Relaxed crystal structures

LiLa2HO3 (Immm), relaxed in r2SCAN+rVV10:
{"group": "Immm", "cell": {"a": 3.557, "b": 3.755, "c": 12.873}, "sites": [["Li", "2a", 0, 0, 0], ["La", "4i", 0, 0, 0.3636], ["O", "2d", 0.5, 0, 0.5], ["O", "4i", 0, 0, 0.1764], ["H", "2b", 0, 0.5, 0.5]]}

LiLaBr4 (I41/a), relaxed in r2SCAN+rVV10:
{"group": "I4_1/a", "origin": 2, "cell": {"a": 6.95, "c": 14.374}, "sites": [["Li", "4a", 0, 0.25, 0.125], ["La", "4b", 0, 0.25, 0.625], ["Br", "16f", 0.1676, 0.9752, 0.2064]]}

LiLaI4 (I41/a), relaxed in r2SCAN+rVV10:
{"group": "I4_1/a", "origin": 2, "cell": {"a": 7.539, "c": 15.553}, "sites": [["Li", "4a", 0, 0.25, 0.125], ["La", "4b", 0, 0.25, 0.625], ["I", "16f", 0.1684, 0.9723, 0.2057]]}

Cs2LiLaBr6 (Fm-3m), relaxed in r2SCAN:
{"group": "Fm-3m", "cell": {"a": 11.321}, "sites": [["Cs", "8c", 0.25, 0.25, 0.25], ["Li", "4b", 0.5, 0.5, 0.5], ["La", "4a", 0, 0, 0], ["Br", "24e", 0.2578, 0, 0]]}

Cs2LiLaI6 (I4/m), relaxed in r2SCAN+rVV10:
{"group": "I4/m", "cell": {"a": 8.374, "c": 12.483}, "sites": [["Cs", "4d", 0, 0.5, 0.25], ["Li", "2b", 0, 0, 0.5], ["La", "2a", 0, 0, 0], ["I", "4e", 0, 0, 0.253], ["I", "8h", 0.3122, 0.2064, 0]]}

LiLaIn2I6 (R3), relaxed in r2SCAN+rVV10:
{"group": "R3", "cell": {"a": 8.334, "c": 20.572}, "sites": [["La", "3a", 0, 0, 0], ["Li", "3a", 0, 0, 0.5036], ["In", "3a", 0, 0, 0.2935], ["In", "3a", 0, 0, 0.7894], ["I", "9b", 0.0783, 0.3519, 0.0804], ["I", "9b", 0.6663, 0.9337, 0.575]]}

Li3LaS2I2 (R-3m), relaxed in r2SCAN+rVV10:
{"group": "R-3m", "cell": {"a": 4.168, "c": 39.167}, "sites": [["La", "3a", 0, 0, 0], ["Li", "3b", 0, 0, 0.5], ["Li", "6c", 0, 0, 0.2548], ["S", "6c", 0, 0, 0.3738], ["I", "6c", 0, 0, 0.1225]]}

Rb2LiLaI6 (I4/m), relaxed in r2SCAN+rVV10:
{"group": "I4/m", "cell": {"a": 8.264, "c": 12.395}, "sites": [["Rb", "4d", 0, 0.5, 0.25], ["Li", "2b", 0, 0, 0.5], ["La", "2a", 0, 0, 0], ["I", "4e", 0, 0, 0.2544], ["I", "8h", 0.3277, 0.1912, 0]]}

LiLaOTe (P4/nmm), relaxed in r2SCAN:
{"group": "P4/nmm", "origin": 2, "cell": {"a": 4.231, "c": 9.688}, "sites": [["O", "2a", 0.75, 0.25, 0], ["Li", "2b", 0.75, 0.25, 0.5], ["La", "2c", 0.25, 0.25, 0.119], ["Te", "2c", 0.25, 0.25, 0.6811]]}

Cs2LiLaI6 (P21/c), relaxed in r2SCAN+rVV10:
{"group": "P2_1/c", "cell": {"a": 8.412, "b": 8.553, "c": 14.766, "beta": 124.44}, "sites": [["Cs", "4e", 0.2345, 0.0475, 0.749], ["Li", "2a", 0, 0, 0], ["La", "2d", 0.5, 0, 0.5], ["I", "4e", 0.1731, 0.2154, 0.4734], ["I", "4e", 0.2612, 0.7004, 0.4754], ["I", "4e", 0.2952, -0.0014, 0.2439]]}

Cs2LiLaI6 (P-3m1), relaxed in r2SCAN+rVV10:
{"group": "P-3m1", "cell": {"a": 8.365, "c": 7.213}, "sites": [["La", "1a", 0, 0, 0], ["Li", "1b", 0, 0, 0.5], ["Cs", "2d", "1/3", "2/3", 0.7492], ["I", "6i", 0.1715, 0.8285, 0.2642]]}

Cs2LiLaI6 (C2/m), relaxed in r2SCAN+rVV10:
{"group": "C2/m", "cell": {"a": 14.418, "b": 8.379, "c": 7.29, "beta": 95.35}, "sites": [["La", "2a", 0, 0, 0], ["Li", "2c", 0, 0, 0.5], ["Cs", "4i", 0.3383, 0, 0.7535], ["I", "4i", 0.1696, 0, 0.3008], ["I", "8j", 0.9117, 0.2571, 0.244]]}
